Relaxed structures from a DFT study of interstitial O in amorphous Ga-Zn oxide (Ga:Zn = 5:1)

They can include metastable forms and reference structures, such as a clean host or a free molecule. Learned potentials proposed many of the starting structures, and made any amorphous part.

A periodic cell (Ga60O103Zn12), relaxed in r2SCAN:
175
Lattice="12.8299 0 0 0 12.8299 0 0 0 12.8299" pbc="T T T"
O 10.019 12.319 0.009
O 9.5 8.443 0.083
Ga 5.546 3.68 0.16
O 10.11 4.663 0.203
O 12.153 6.559 0.347
O 0.119 3.981 0.421
Ga 5.526 6.92 0.437
O 3.011 3.279 0.615
Ga 11.19 8.138 0.584
O 3.88 0.704 0.674
Ga 0.312 2.174 0.745
O 0.052 11.597 0.676
O 11.455 1.485 0.853
O 4.813 5.228 0.881
Ga 8.582 4.052 1.017
O 4.166 7.988 0.972
Ga 3.8 11.803 1.048
Ga 7.185 1.258 1.157
Ga 2.981 5.066 1.172
O 5.545 11.105 1.182
O 8.841 2.221 1.336
Ga 11.657 5 1.345
Ga 8.822 11.367 1.257
Ga 11.49 12.51 1.427
O 5.902 2.523 1.524
Ga 8.391 8.241 1.499
O 2.81 10.316 1.477
O 6.857 7.187 1.646
Ga 3.193 1.87 1.821
Zn 0.835 9.98 1.763
O 1.495 7.978 1.895
O 1.386 1.469 2.108
O 7.589 12.582 2.105
O 7.975 9.917 2.201
O 11.274 8.686 2.374
O 10.307 11.411 2.406
O 7.926 4.466 2.634
O 9.135 6.901 2.6
Zn 3.491 8.733 2.603
Zn 10.316 2.107 2.653
O 11.143 3.825 2.798
O 2.241 5.224 2.837
Ga 6.545 11.005 2.834
O 12.128 6.089 3
Ga 1.078 6.681 3.13
O 11.92 0.513 3.227
Zn 6.313 3.439 3.248
Ga 7.389 6.162 3.193
O 3.77 2.52 3.412
Ga 10.639 7.366 3.517
O 12.809 10.46 3.47
O 4.433 12.431 3.495
Ga 10.96 10.193 3.646
O 5.345 9.812 3.737
Ga 0.801 0.939 3.837
O 5.915 5.139 3.991
O 9.42 1.162 4.213
Zn 2.389 3.795 4.17
O 2.752 9.77 4.209
O 6.369 1.785 4.255
Ga 4.614 1.192 4.393
Ga 11.484 4.74 4.386
O 4.197 7.378 4.435
Ga 7.728 0.625 4.611
O 1.044 2.549 4.625
O 7.264 7.381 4.623
O 10.061 8.849 4.628
Ga 4.137 10.998 4.591
O 7.156 11.695 4.56
Ga 10.917 0.284 4.797
O 1.31 7.195 4.848
Ga 1.175 10.72 4.764
O 1.749 12.464 4.781
O 10.504 6.203 5.015
Ga 5.725 8.479 5.037
Ga 4.681 5.738 5.147
O 10.859 11.353 5.295
O 0.219 4.781 5.501
Ga 2.701 8.307 5.527
Ga 8.542 8.398 5.588
O 10.803 3.501 5.736
O 3.529 4.394 5.689
O 12.186 1.014 5.864
Ga 12.671 2.924 5.998
O 3.902 1.438 6.112
O 7.044 9.372 6.062
O 1.291 9.67 6.25
O 4.392 8.856 6.444
Ga 7.224 11.31 6.418
O 4.13 11.47 6.361
O 7.493 0.422 6.531
Ga 1.083 6.052 6.55
Zn 2.659 12.794 6.631
Ga 10.87 6.75 6.715
Ga 4.26 3.09 6.78
O 5.362 6.121 6.939
O 6.167 3.248 7.02
O 2.575 7.1 6.99
O 9.409 7.774 7.124
Ga 10.509 11.214 7.128
Ga 9.759 4.017 7.209
O 12.558 7.291 7.211
O 8.807 10.624 7.185
O 8.353 5.297 7.479
Ga 7.365 1.871 7.625
Ga 0.22 9.03 7.554
O 0.412 2.433 7.654
Ga 6.599 4.972 7.681
O 1.112 12.242 7.746
Ga 12.534 0.673 7.754
Ga 4.617 10.231 7.803
Ga 4.178 7.257 7.916
O 9.061 2.501 7.982
O 10.834 5.348 7.964
O 11.488 9.903 8.033
O 10.837 12.782 7.973
O 6.373 10.83 8.089
O 1.069 5.054 8.209
Ga 7.784 9.607 8.462
O 3.865 3.46 8.565
Ga 9.036 6.706 8.81
O 7.469 7.824 8.999
O 4.621 8.696 8.979
O 1.285 9.253 9.028
O 3.519 11.264 9.046
Ga 1.672 11.052 9.073
Ga 2.605 4.784 9.161
O 6.436 1.632 9.27
Zn 0.067 3.303 9.295
Zn 12.181 6.216 9.338
Zn 10.108 1.268 9.372
O 2.319 0.943 9.55
O 6.348 4.604 9.51
O 3.509 6.333 9.45
O 10.635 7.501 9.548
Ga 10.639 9.297 9.63
O 12.239 1.319 9.709
Ga 5.311 3.069 9.696
O 8.937 9.979 9.851
Zn 2.196 7.728 10.037
O 8.84 12.768 10.148
Zn 5.927 8.113 10.289
O 8.971 5.471 10.352
O 3.468 1.066 10.477
Ga 7.17 0.523 10.604
Ga 0.791 0.636 10.642
O 1.881 3.839 10.646
O 11.972 4.493 10.55
Ga 4.112 12.088 10.579
O 0.667 6.653 10.695
O 0.899 11.614 10.691
O 9.832 2.542 10.902
O 5.916 12.027 10.892
Ga 7.264 5.322 10.987
O 11.11 10.523 10.958
Ga 10.231 4.288 11.166
Ga 9.377 11.311 11.193
O 4.71 3.139 11.424
O 6.19 6.667 11.558
Ga 2.886 2.558 11.691
Ga 0.677 5.025 11.689
O 2.284 8.598 11.749
O 5.452 9.242 11.804
Ga 12.668 10.699 11.918
O 1.294 1.58 12.108
O 3.577 11.2 12.055
O 7.424 1.266 12.205
Ga 6.234 10.796 12.306
Zn 9.664 1.424 12.432
O 8.031 10.865 12.423
O 7.27 4.242 12.492
Ga 3.689 9.354 12.575
O 2.016 5.9 12.737
Ga 1.129 7.559 12.815
O 12.702 9.052 12.753

A periodic cell (Ga60O103Zn12), relaxed in HSE06:
175
Lattice="12.8299 0 0 0 12.8299 0 0 0 12.8299" pbc="T T T"
Ga 1.136 7.556 0.007
O 10.015 12.315 0.01
O 9.508 8.426 0.098
Ga 5.543 3.677 0.157
O 10.106 4.666 0.204
O 0.106 3.977 0.414
O 12.158 6.562 0.354
Ga 5.528 6.91 0.442
O 3.008 3.268 0.61
Ga 11.197 8.137 0.593
O 3.866 0.69 0.695
Ga 0.301 2.173 0.739
O 0.037 11.598 0.666
O 11.452 1.478 0.857
O 4.799 5.224 0.866
Ga 8.577 4.056 1.013
O 4.191 8.004 0.965
Ga 3.803 11.789 1.042
Ga 7.193 1.264 1.158
Ga 2.971 5.051 1.166
O 5.547 11.104 1.181
O 8.841 2.231 1.338
Ga 11.656 5 1.344
Ga 8.82 11.366 1.255
Ga 11.481 12.507 1.425
O 5.914 2.529 1.52
Ga 8.392 8.241 1.504
O 2.804 10.315 1.47
O 6.866 7.177 1.64
Ga 3.169 1.86 1.82
Zn 0.832 9.989 1.757
O 1.505 7.965 1.904
O 1.365 1.478 2.108
O 7.586 12.578 2.089
O 7.97 9.919 2.192
O 11.276 8.683 2.379
O 10.307 11.403 2.401
O 7.931 4.478 2.629
O 9.129 6.915 2.616
Zn 3.473 8.735 2.588
Zn 10.313 2.116 2.659
O 11.142 3.835 2.801
O 2.235 5.209 2.828
Ga 6.55 11.01 2.836
O 12.128 6.091 2.997
Ga 1.079 6.665 3.134
O 11.911 0.513 3.228
Zn 6.333 3.442 3.249
Ga 7.388 6.167 3.196
O 3.758 2.501 3.405
Ga 10.639 7.37 3.519
O 12.81 10.456 3.471
O 4.435 12.429 3.518
Ga 10.963 10.194 3.644
O 5.357 9.821 3.746
Ga 0.786 0.944 3.84
O 5.926 5.141 3.994
O 9.416 1.159 4.221
Zn 2.397 3.783 4.176
O 2.761 9.771 4.211
O 6.369 1.79 4.261
Ga 4.615 1.195 4.391
Ga 11.486 4.749 4.386
O 4.209 7.374 4.444
Ga 7.725 0.637 4.631
O 1.032 2.551 4.626
O 7.26 7.383 4.627
O 10.057 8.854 4.621
Ga 4.147 10.991 4.6
O 7.157 11.711 4.562
Ga 10.914 0.282 4.796
O 1.328 7.182 4.844
Ga 1.182 10.716 4.755
O 1.729 12.465 4.777
O 10.521 6.215 5.016
Ga 5.729 8.486 5.038
Ga 4.697 5.739 5.151
O 10.856 11.356 5.294
O 0.215 4.783 5.501
Ga 2.71 8.302 5.52
Ga 8.543 8.395 5.58
O 10.8 3.516 5.738
O 3.555 4.386 5.681
O 12.175 1.019 5.861
Ga 12.661 2.928 5.997
O 3.908 1.445 6.108
O 7.057 9.378 6.051
O 1.281 9.66 6.232
O 4.396 8.859 6.436
Ga 7.232 11.31 6.413
O 4.119 11.461 6.367
O 7.487 0.427 6.54
Ga 1.081 6.056 6.548
Zn 2.659 12.794 6.616
Ga 10.87 6.755 6.717
Ga 4.266 3.089 6.784
O 5.363 6.115 6.946
O 6.169 3.248 7.038
O 2.58 7.099 6.981
O 9.405 7.768 7.113
Ga 10.515 11.213 7.125
Ga 9.754 4.022 7.207
O 12.558 7.295 7.204
O 8.811 10.633 7.184
O 8.349 5.297 7.49
Ga 0.223 9.031 7.546
Ga 7.365 1.873 7.636
O 0.387 2.436 7.651
Ga 6.598 4.972 7.69
Ga 12.537 0.673 7.75
Ga 4.621 10.226 7.801
O 1.116 12.247 7.752
Ga 4.174 7.255 7.911
O 9.059 2.506 7.976
O 10.824 5.353 7.958
O 11.49 9.9 8.027
O 10.848 12.776 7.971
O 6.376 10.823 8.074
O 1.08 5.048 8.196
Ga 7.792 9.614 8.452
O 3.872 3.466 8.567
Ga 9.033 6.709 8.807
O 7.483 7.838 9.001
O 4.634 8.688 8.962
O 1.289 9.262 9.014
Ga 1.676 11.057 9.073
O 3.523 11.255 9.056
Ga 2.604 4.787 9.159
O 6.442 1.643 9.282
Zn 0.076 3.293 9.305
Zn 12.162 6.211 9.343
Zn 10.11 1.265 9.373
O 3.498 6.336 9.441
O 6.349 4.611 9.518
O 10.627 7.508 9.534
O 2.329 0.937 9.578
Ga 10.635 9.301 9.621
O 12.252 1.314 9.706
Ga 5.315 3.078 9.7
O 8.943 9.993 9.837
Zn 2.18 7.727 10.041
O 8.841 12.772 10.163
Zn 5.934 8.117 10.287
O 8.969 5.474 10.357
O 3.45 1.05 10.488
Ga 7.173 0.529 10.612
Ga 0.791 0.626 10.646
O 1.88 3.841 10.642
O 11.966 4.494 10.551
Ga 4.117 12.082 10.582
O 0.662 6.64 10.685
O 0.887 11.608 10.689
O 9.845 2.544 10.906
O 5.917 12.041 10.906
Ga 7.266 5.33 10.993
O 11.105 10.508 10.963
Ga 10.228 4.288 11.169
Ga 9.376 11.308 11.193
O 4.707 3.132 11.424
O 6.195 6.673 11.565
Ga 2.88 2.558 11.687
Ga 0.67 5.027 11.686
O 2.29 8.578 11.761
O 5.451 9.262 11.784
Ga 12.659 10.694 11.917
O 1.285 1.584 12.104
O 3.579 11.193 12.053
O 7.43 1.268 12.21
Ga 6.239 10.798 12.309
Zn 9.661 1.424 12.436
O 8.034 10.86 12.42
O 7.264 4.248 12.494
Ga 3.697 9.349 12.562
O 2.002 5.892 12.743
O 12.71 9.053 12.765

A periodic cell (Ga60O103Zn12, charge -1, net moment 1 μB), relaxed in r2SCAN:
175
Lattice="12.8299 0 0 0 12.8299 0 0 0 12.8299" pbc="T T T"
Ga 5.556 3.614 0.132
Ga 1.167 7.595 0.073
O 9.515 8.525 0.064
O 10.06 12.332 0.111
O 10.094 4.787 0.195
O 12.176 6.655 0.299
O 0.081 4.027 0.375
Ga 5.498 6.849 0.408
O 2.869 3.227 0.597
Ga 11.212 8.237 0.554
O 3.8 0.694 0.688
O 0.083 11.653 0.724
Ga 0.388 2.253 0.784
O 4.789 5.173 0.912
O 4.168 7.969 0.948
Ga 7.179 1.281 1.024
O 11.528 1.527 0.998
Ga 8.585 4.058 0.955
Ga 3.773 11.786 0.976
O 8.868 2.199 1.124
Ga 2.953 5.01 1.124
O 5.528 11.115 1.139
Ga 11.656 5.075 1.297
Ga 8.836 11.416 1.299
Ga 8.368 8.273 1.448
O 2.813 10.295 1.451
O 5.905 2.533 1.568
O 6.866 7.164 1.584
Ga 11.545 12.539 1.55
Ga 3.202 1.89 1.84
Zn 0.847 10.005 1.784
O 1.513 7.972 1.948
O 7.572 12.646 2.06
O 1.384 1.594 2.223
O 7.96 9.949 2.17
O 11.288 8.764 2.35
O 10.303 11.487 2.51
Zn 10.219 2.175 2.622
O 8.002 4.452 2.613
O 9.141 6.953 2.553
Zn 3.531 8.735 2.587
O 11.1 3.869 2.717
O 2.179 5.143 2.797
Ga 6.509 11.041 2.795
O 12.101 6.13 2.956
Ga 7.423 6.162 3.149
Ga 1.079 6.629 3.131
Zn 6.375 3.441 3.245
O 12.023 0.496 3.34
O 3.747 2.489 3.455
Ga 10.633 7.445 3.471
O 0.002 10.468 3.503
O 4.513 12.405 3.509
O 5.342 9.783 3.693
Ga 10.985 10.241 3.687
Ga 0.861 1.024 3.953
O 5.963 5.145 3.959
O 9.457 1.14 4.164
Zn 2.367 3.771 4.196
O 2.761 9.754 4.218
O 6.402 1.788 4.255
Ga 11.328 4.789 4.317
Ga 4.659 1.177 4.393
O 4.216 7.349 4.448
O 7.192 11.679 4.504
Ga 7.751 0.61 4.564
O 7.28 7.385 4.585
O 10.054 8.91 4.609
Ga 4.16 10.968 4.58
Ga 10.952 0.305 4.833
Ga 1.2 10.727 4.799
O 1.797 12.47 4.794
O 1.034 2.586 4.893
O 1.356 7.093 4.854
O 10.457 6.306 4.965
Ga 5.735 8.47 5.019
Ga 4.753 5.715 5.157
O 10.927 11.391 5.379
O 10.559 3.535 5.524
Ga 2.71 8.267 5.535
O 12.815 4.835 5.552
Ga 8.547 8.394 5.568
O 3.56 4.391 5.652
O 12.207 1.052 5.98
Ga 12.377 3.01 6.047
O 7.057 9.391 6.005
O 3.931 1.407 6.107
O 1.269 9.592 6.224
O 4.186 11.428 6.35
Ga 7.231 11.297 6.382
O 7.518 0.391 6.481
Ga 1.086 6 6.537
O 4.412 8.82 6.46
Zn 2.739 12.745 6.628
Ga 10.875 6.765 6.678
Ga 4.263 3.081 6.756
O 6.16 3.209 6.91
O 5.388 6.071 6.963
O 2.546 7.102 7.03
O 9.407 7.789 7.102
O 8.821 10.648 7.191
Ga 10.542 11.185 7.196
Ga 9.954 3.861 7.335
O 12.577 7.256 7.253
Ga 7.28 1.832 7.589
O 8.346 5.226 7.552
Ga 0.256 9 7.599
O 1.165 12.135 7.641
Ga 6.599 4.853 7.732
Ga 12.598 0.593 7.757
O 11.648 2.896 7.787
Ga 4.613 10.235 7.842
Ga 4.197 7.245 7.896
O 8.954 2.436 8.026
O 1.244 4.75 7.995
O 10.75 5.472 8.001
O 11.498 9.848 8.075
O 6.378 10.823 8.06
O 10.969 12.681 8.164
O 3.845 3.385 8.524
Ga 7.802 9.657 8.495
Ga 8.993 6.668 8.746
O 7.471 7.884 8.997
O 4.564 8.702 9
O 3.513 11.369 9.043
O 0.679 1.55 9.074
Zn 0.09 3.477 9.101
O 1.306 9.293 9.07
Ga 1.679 11.097 9.108
O 6.346 1.497 9.187
Ga 2.674 4.74 9.155
Zn 9.992 1.262 9.283
O 3.536 6.31 9.422
Zn 12.033 6.305 9.383
O 6.283 4.361 9.506
O 10.527 7.537 9.636
Ga 10.616 9.323 9.694
Ga 5.1 2.759 9.79
O 8.952 10.097 9.862
Zn 2.239 7.721 10.016
O 8.78 0.04 10.284
Zn 5.926 8.102 10.273
O 3.719 1.237 10.445
O 8.871 5.502 10.356
O 0.723 6.564 10.485
Ga 7.071 0.52 10.621
O 1.878 3.85 10.625
O 11.931 4.529 10.554
O 0.827 11.787 10.644
Ga 4.098 12.275 10.589
Ga 0.331 0.792 10.699
O 11.334 0.918 10.815
O 5.911 11.924 10.809
Ga 7.131 5.217 10.909
O 9.68 2.699 10.967
O 11.113 10.531 11.029
Ga 10.202 4.471 11.171
Ga 9.41 11.399 11.241
O 4.582 3.419 11.432
O 6.106 6.609 11.5
Ga 2.873 2.475 11.623
Ga 0.704 5.03 11.615
O 2.293 8.561 11.747
O 5.485 9.211 11.814
Ga 12.695 10.803 11.934
O 3.561 11.209 11.992
O 6.783 1.467 12.112
O 1.224 1.585 12.077
Ga 6.241 10.794 12.265
Zn 10.132 1.425 12.361
O 8.031 10.973 12.44
O 7.249 4.284 12.504
Ga 3.715 9.344 12.532
O 1.989 5.919 12.722
O 12.765 9.138 12.776

A periodic cell (Ga60O103Zn12, charge -1, net moment 1 μB), relaxed in HSE06:
175
Lattice="12.8299 0 0 0 12.8299 0 0 0 12.8299" pbc="T T T"
Ga 5.556 3.614 0.134
Ga 1.165 7.587 0.08
O 9.52 8.502 0.08
O 10.067 12.303 0.102
O 10.087 4.814 0.216
O 12.179 6.655 0.306
O 0.067 4.018 0.368
Ga 5.496 6.843 0.418
O 2.86 3.215 0.588
Ga 11.217 8.233 0.563
O 3.795 0.683 0.702
O 0.072 11.647 0.716
Ga 0.376 2.241 0.766
O 4.775 5.169 0.902
O 4.185 7.983 0.943
Ga 7.191 1.29 1.031
O 11.525 1.511 1.015
Ga 8.581 4.066 0.963
Ga 3.779 11.777 0.967
O 8.868 2.216 1.143
Ga 2.942 4.994 1.118
O 5.53 11.116 1.141
Ga 11.663 5.074 1.306
Ga 8.837 11.41 1.292
O 2.812 10.297 1.441
Ga 8.367 8.271 1.455
O 5.92 2.542 1.567
O 6.87 7.156 1.583
Ga 11.546 12.527 1.556
Ga 3.178 1.88 1.833
Zn 0.846 10.006 1.773
O 1.519 7.96 1.948
O 7.575 12.639 2.039
O 1.368 1.588 2.211
O 7.957 9.949 2.163
O 11.289 8.756 2.356
O 10.304 11.476 2.503
Zn 10.219 2.183 2.633
O 8.005 4.468 2.617
O 9.13 6.968 2.575
Zn 3.524 8.745 2.575
O 11.104 3.877 2.725
O 2.174 5.132 2.79
Ga 6.517 11.047 2.796
O 12.106 6.131 2.953
Ga 1.083 6.619 3.131
Zn 6.392 3.445 3.25
Ga 7.417 6.168 3.157
O 12.026 0.477 3.344
O 3.736 2.468 3.444
Ga 10.632 7.445 3.475
O 0.006 10.457 3.499
O 4.517 12.403 3.527
O 5.354 9.79 3.701
Ga 10.989 10.236 3.682
Ga 0.859 1.018 3.944
O 5.968 5.148 3.965
O 9.461 1.134 4.178
Zn 2.375 3.76 4.2
O 2.774 9.753 4.22
O 6.406 1.792 4.26
Ga 11.34 4.794 4.322
Ga 4.664 1.18 4.387
O 4.227 7.344 4.461
O 7.191 11.698 4.507
Ga 7.754 0.623 4.59
O 7.273 7.386 4.596
O 10.051 8.911 4.605
Ga 4.171 10.963 4.587
Ga 10.958 0.297 4.833
O 1.371 7.082 4.848
Ga 1.208 10.719 4.786
O 1.786 12.464 4.789
O 1.026 2.577 4.883
O 10.485 6.314 4.968
Ga 5.736 8.476 5.022
Ga 4.763 5.714 5.166
O 10.929 11.385 5.371
O 10.566 3.545 5.526
O 0.002 4.827 5.541
Ga 2.718 8.26 5.528
O 3.585 4.376 5.647
Ga 8.545 8.396 5.559
O 12.204 1.052 5.981
Ga 12.379 3.008 6.04
O 7.065 9.401 5.993
O 3.94 1.412 6.101
O 1.263 9.579 6.204
Ga 7.235 11.3 6.378
O 4.186 11.418 6.354
O 7.516 0.397 6.494
Ga 1.081 6.003 6.536
O 4.414 8.821 6.455
Zn 2.749 12.741 6.613
Ga 10.87 6.77 6.684
Ga 4.277 3.076 6.761
O 6.17 3.208 6.932
O 5.385 6.063 6.974
O 2.548 7.098 7.019
O 9.397 7.785 7.09
O 12.576 7.258 7.246
O 8.823 10.655 7.189
Ga 10.549 11.164 7.18
Ga 9.97 3.854 7.34
Ga 7.294 1.836 7.606
O 8.343 5.225 7.583
Ga 0.265 8.999 7.59
O 1.182 12.123 7.639
Ga 12.62 0.57 7.739
Ga 6.598 4.855 7.749
O 11.658 2.908 7.775
Ga 4.616 10.23 7.842
Ga 4.19 7.242 7.893
O 8.973 2.425 8.032
O 1.243 4.756 7.995
O 10.748 5.473 7.992
O 6.381 10.817 8.05
O 11.499 9.831 8.063
O 10.996 12.652 8.141
O 3.852 3.389 8.526
Ga 7.806 9.663 8.486
Ga 8.983 6.678 8.746
O 7.477 7.9 8.998
O 4.575 8.694 8.985
O 0.68 1.535 9.054
Zn 0.092 3.464 9.098
O 1.307 9.302 9.06
Ga 1.679 11.103 9.119
O 3.513 11.358 9.056
O 6.36 1.51 9.202
Ga 2.67 4.737 9.151
Zn 10.02 1.206 9.252
O 3.518 6.311 9.412
Zn 12.026 6.303 9.378
O 6.279 4.369 9.521
O 10.522 7.54 9.618
Ga 10.616 9.323 9.681
Ga 5.101 2.762 9.796
O 8.959 10.103 9.847
Zn 2.219 7.716 10.023
O 8.788 0.041 10.298
Zn 5.928 8.108 10.275
O 3.724 1.235 10.446
O 8.859 5.535 10.375
O 0.711 6.555 10.488
Ga 7.079 0.525 10.629
O 1.872 3.849 10.62
O 11.911 4.535 10.559
O 0.791 11.796 10.634
Ga 4.102 12.275 10.589
Ga 0.281 0.807 10.684
O 11.319 1.096 10.793
O 5.913 11.942 10.826
Ga 7.123 5.229 10.919
O 9.623 2.764 11.014
O 11.109 10.518 11.024
Ga 10.2 4.544 11.197
Ga 9.406 11.385 11.24
O 4.582 3.4 11.441
O 6.099 6.615 11.51
Ga 2.862 2.466 11.613
Ga 0.697 5.025 11.613
O 2.296 8.546 11.757
O 5.479 9.231 11.8
Ga 12.684 10.8 11.93
O 3.563 11.207 11.988
O 6.819 1.472 12.118
O 1.21 1.579 12.06
Ga 6.242 10.798 12.269
Zn 10.135 1.401 12.38
O 8.032 10.958 12.436
O 7.248 4.29 12.508
Ga 3.717 9.342 12.523
O 1.973 5.907 12.729
O 12.764 9.137 12.778

A periodic cell (Ga60O103Zn12, charge -2), relaxed in r2SCAN:
175
Lattice="12.8299 0 0 0 12.8299 0 0 0 12.8299" pbc="T T T"
Ga 5.543 3.595 0.132
Ga 1.171 7.594 0.073
O 9.517 8.51 0.066
O 10.048 12.344 0.132
O 10.086 4.791 0.191
O 12.182 6.656 0.301
O 0.084 4.023 0.377
Ga 5.498 6.835 0.407
O 2.868 3.221 0.594
Ga 11.216 8.238 0.553
O 3.796 0.687 0.689
O 0.074 11.659 0.723
Ga 0.386 2.239 0.766
Ga 8.583 4.051 0.948
O 4.777 5.168 0.914
O 4.179 7.978 0.937
Ga 7.176 1.292 1.039
O 11.52 1.542 1.005
Ga 3.777 11.779 0.962
Ga 2.943 5.002 1.116
O 5.528 11.107 1.13
O 8.838 2.207 1.17
Ga 11.64 5.066 1.284
Ga 8.829 11.419 1.297
Ga 8.367 8.277 1.448
O 2.803 10.301 1.445
Ga 11.517 12.544 1.524
O 5.882 2.534 1.587
O 6.863 7.167 1.585
Ga 3.199 1.884 1.837
Zn 0.837 10.016 1.777
O 1.525 7.966 1.948
O 7.558 12.641 2.061
O 1.381 1.587 2.214
O 7.954 9.949 2.171
O 11.285 8.764 2.351
O 10.295 11.486 2.515
Zn 10.213 2.175 2.616
O 8.005 4.466 2.612
O 9.137 6.964 2.561
Zn 3.513 8.738 2.569
O 11.104 3.868 2.718
O 2.176 5.14 2.794
Ga 6.504 11.054 2.792
O 12.099 6.132 2.95
Ga 1.075 6.624 3.127
Zn 6.391 3.448 3.244
Ga 7.425 6.167 3.15
O 12.02 0.487 3.334
O 3.739 2.478 3.456
Ga 10.635 7.445 3.474
O 0.001 10.457 3.505
O 4.531 12.405 3.509
O 5.34 9.789 3.688
Ga 10.981 10.246 3.691
Ga 0.859 1.013 3.942
O 5.97 5.147 3.968
O 9.461 1.145 4.176
Zn 2.376 3.774 4.195
O 2.762 9.751 4.211
O 6.406 1.797 4.261
Ga 11.343 4.786 4.314
Ga 4.665 1.179 4.393
O 4.22 7.344 4.447
O 7.195 11.689 4.507
Ga 7.755 0.62 4.579
O 7.279 7.389 4.588
O 10.054 8.909 4.611
Ga 4.156 10.97 4.575
Ga 10.96 0.308 4.836
O 1.355 7.098 4.846
Ga 1.201 10.724 4.795
O 1.809 12.462 4.778
O 1.061 2.571 4.886
O 10.467 6.299 4.966
Ga 5.733 8.474 5.009
Ga 4.76 5.715 5.166
O 10.922 11.391 5.379
O 10.591 3.526 5.524
O 0.02 4.824 5.523
Ga 2.711 8.264 5.528
Ga 8.543 8.408 5.573
O 3.576 4.381 5.651
O 12.234 1.042 5.967
Ga 12.414 3.002 6.035
O 7.049 9.404 5.99
O 3.937 1.402 6.11
O 1.272 9.59 6.219
O 4.174 11.428 6.344
Ga 7.233 11.303 6.38
O 7.513 0.398 6.49
Ga 1.078 6.001 6.537
O 4.41 8.821 6.453
Zn 2.724 12.748 6.628
Ga 10.859 6.759 6.686
Ga 4.282 3.074 6.759
O 6.176 3.208 6.923
O 5.387 6.069 6.972
O 2.55 7.092 7.017
O 9.398 7.789 7.1
O 12.569 7.261 7.227
O 8.823 10.643 7.182
Ga 10.537 11.216 7.206
Ga 9.998 3.833 7.339
Ga 7.316 1.838 7.614
O 8.345 5.252 7.57
Ga 0.243 9.001 7.587
O 1.152 12.136 7.641
Ga 6.607 4.855 7.745
Ga 12.573 0.619 7.778
O 11.704 2.877 7.777
Ga 4.615 10.234 7.834
Ga 4.193 7.244 7.897
O 8.989 2.435 8.022
O 1.239 4.75 7.991
O 10.775 5.445 7.984
O 11.501 9.868 8.076
O 6.376 10.833 8.055
O 10.933 12.724 8.141
O 3.846 3.385 8.523
Ga 7.809 9.693 8.516
Ga 8.965 6.687 8.763
O 7.466 7.921 8.999
O 4.567 8.7 8.993
O 1.317 9.277 9.043
O 3.524 11.365 9.032
O 0.707 1.532 9.09
Zn 0.105 3.449 9.139
Ga 2.668 4.737 9.149
Ga 1.689 11.084 9.092
O 6.359 1.512 9.199
O 3.523 6.31 9.42
Zn 12.001 6.269 9.404
Zn 10.033 1.348 9.452
O 6.274 4.368 9.516
O 10.528 7.544 9.6
Ga 10.621 9.329 9.693
Ga 5.101 2.763 9.795
O 8.971 10.124 9.865
Zn 2.216 7.713 10.009
O 8.764 0.037 10.28
Zn 5.929 8.101 10.271
O 3.73 1.237 10.438
O 8.861 5.56 10.372
O 0.701 6.564 10.487
O 1.865 3.853 10.619
O 11.906 4.517 10.559
Ga 4.109 12.274 10.578
Ga 7.083 0.556 10.651
Ga 0.325 0.731 10.703
O 0.904 11.735 10.66
O 5.924 11.939 10.804
O 11.385 0.747 10.85
Ga 7.138 5.211 10.919
O 9.533 2.716 10.974
Ga 10.142 4.394 11.148
O 11.121 10.493 11.056
Ga 9.453 11.443 11.252
O 4.562 3.428 11.429
O 6.093 6.606 11.496
Ga 2.861 2.467 11.611
Ga 0.678 5.029 11.616
O 2.301 8.552 11.741
O 5.498 9.223 11.798
Ga 12.709 10.807 11.928
O 3.576 11.203 11.982
O 6.702 1.468 12.144
O 1.234 1.569 12.07
Zn 10.206 1.474 12.291
Ga 6.258 10.805 12.254
O 8.047 10.969 12.432
O 7.22 4.306 12.53
Ga 3.729 9.341 12.509
O 1.983 5.914 12.715
O 12.779 9.141 12.792
